Relaxed structures: Fm-3m Al(100) on Pa-3 RuTe2(100)

5 cells of Al(100) on 1 of RuTe2(100), with [031] along [010]; the film is strained by +2.0% and +2.0% in the plane and −2.0% along its normal. The learned potential PET-MAD placed the film on the substrate, for up to three pairs of terminations. DFT then relaxed up to 6 Å on each side of the interface, with the rest of the substrate held and the rest of the film rigid, and the same atoms of each slab alone.

The interface (Al30Ru14Te28), relaxed in r2SCAN+rVV10:
72
Lattice="6.4169 0 0 0 6.4169 0 0 0 46.08" pbc="T T F"
Te 5.562 2.361 6.714
Te 4.054 5.566 6.713
Ru 6.342 0.066 7.683
Ru 3.275 3.271 7.683
Te 2.391 0.839 8.265
Te 0.813 4.051 8.26
Te 5.585 0.839 9.952
Te 4.038 4.048 9.95
Ru 6.411 3.206 10.738
Ru 3.214 6.415 10.738
Te 2.395 2.395 11.552
Te 0.814 5.603 11.552
Te 5.603 2.395 13.133
Te 4.022 5.603 13.133
Ru 0 0 13.947
Ru 3.208 3.208 13.947
Te 2.395 0.814 14.761
Te 0.814 4.022 14.761
Te 5.603 0.814 16.341
Te 4.022 4.022 16.341
Ru 3.208 0 17.155
Ru 0 3.208 17.155
Te 2.395 2.395 17.969
Te 0.814 5.603 17.969
Te 5.603 2.395 19.55
Te 4.022 5.603 19.55
Ru 0 0 20.363
Ru 3.208 3.208 20.363
Te 2.395 0.814 21.177
Te 0.814 4.022 21.177
Te 5.592 0.828 22.737
Te 4.039 4.034 22.74
Ru 0.001 3.206 23.581
Ru 3.216 6.408 23.581
Te 0.816 5.598 24.348
Te 2.404 2.396 24.375
Te 5.576 2.357 25.973
Te 4.07 5.562 25.964
Ru 6.378 6.403 26.755
Ru 3.266 3.238 26.884
Te 2.296 0.9 27.418
Te 0.889 4.111 27.484
Al 4.28 2.24 29.19
Al 5.545 6.246 29.241
Al 3.196 4.623 29.301
Al 0.419 3.101 29.83
Al 1.726 0.676 29.911
Al 3.764 0.064 31.421
Al 2.555 2.698 31.424
Al 4.965 3.966 31.417
Al 1.105 5.11 31.463
Al 6.146 1.258 31.582
Al 1.775 0.69 33.347
Al 4.309 1.992 33.423
Al 0.48 3.224 33.404
Al 3.046 4.558 33.396
Al 5.619 5.774 33.442
Al 3.689 0.038 35.347
Al 6.256 1.321 35.347
Al 2.406 2.604 35.347
Al 4.973 3.888 35.347
Al 1.123 5.171 35.347
Al 1.763 0.678 37.327
Al 4.33 1.962 37.327
Al 0.48 3.245 37.327
Al 3.046 4.529 37.327
Al 5.613 5.812 37.327
Al 3.688 0.036 39.324
Al 6.255 1.319 39.324
Al 2.405 2.603 39.324
Al 4.971 3.886 39.324
Al 1.121 5.169 39.324

The strained slab of Fm-3m Al(100) alone (Al30), relaxed in r2SCAN+rVV10:
30
Lattice="6.4169 0 0 0 6.4169 0 0 0 23.04" pbc="T T F"
Al 1.777 0.687 6.594
Al 4.344 1.97 6.594
Al 0.494 3.253 6.594
Al 3.061 4.537 6.594
Al 5.627 5.82 6.594
Al 3.703 0.045 8.586
Al 6.27 1.329 8.586
Al 2.42 2.612 8.586
Al 4.986 3.896 8.586
Al 1.136 5.179 8.586
Al 1.778 0.688 10.55
Al 4.345 1.971 10.55
Al 0.495 3.254 10.55
Al 3.061 4.538 10.55
Al 5.628 5.821 10.55
Al 3.703 0.047 12.513
Al 6.27 1.33 12.513
Al 2.42 2.613 12.513
Al 4.987 3.897 12.513
Al 1.136 5.18 12.513
Al 1.777 0.687 14.493
Al 4.344 1.971 14.493
Al 0.494 3.254 14.493
Al 3.06 4.537 14.493
Al 5.627 5.821 14.493
Al 3.702 0.045 16.491
Al 6.269 1.328 16.491
Al 2.419 2.611 16.491
Al 4.985 3.895 16.491
Al 1.135 5.178 16.491
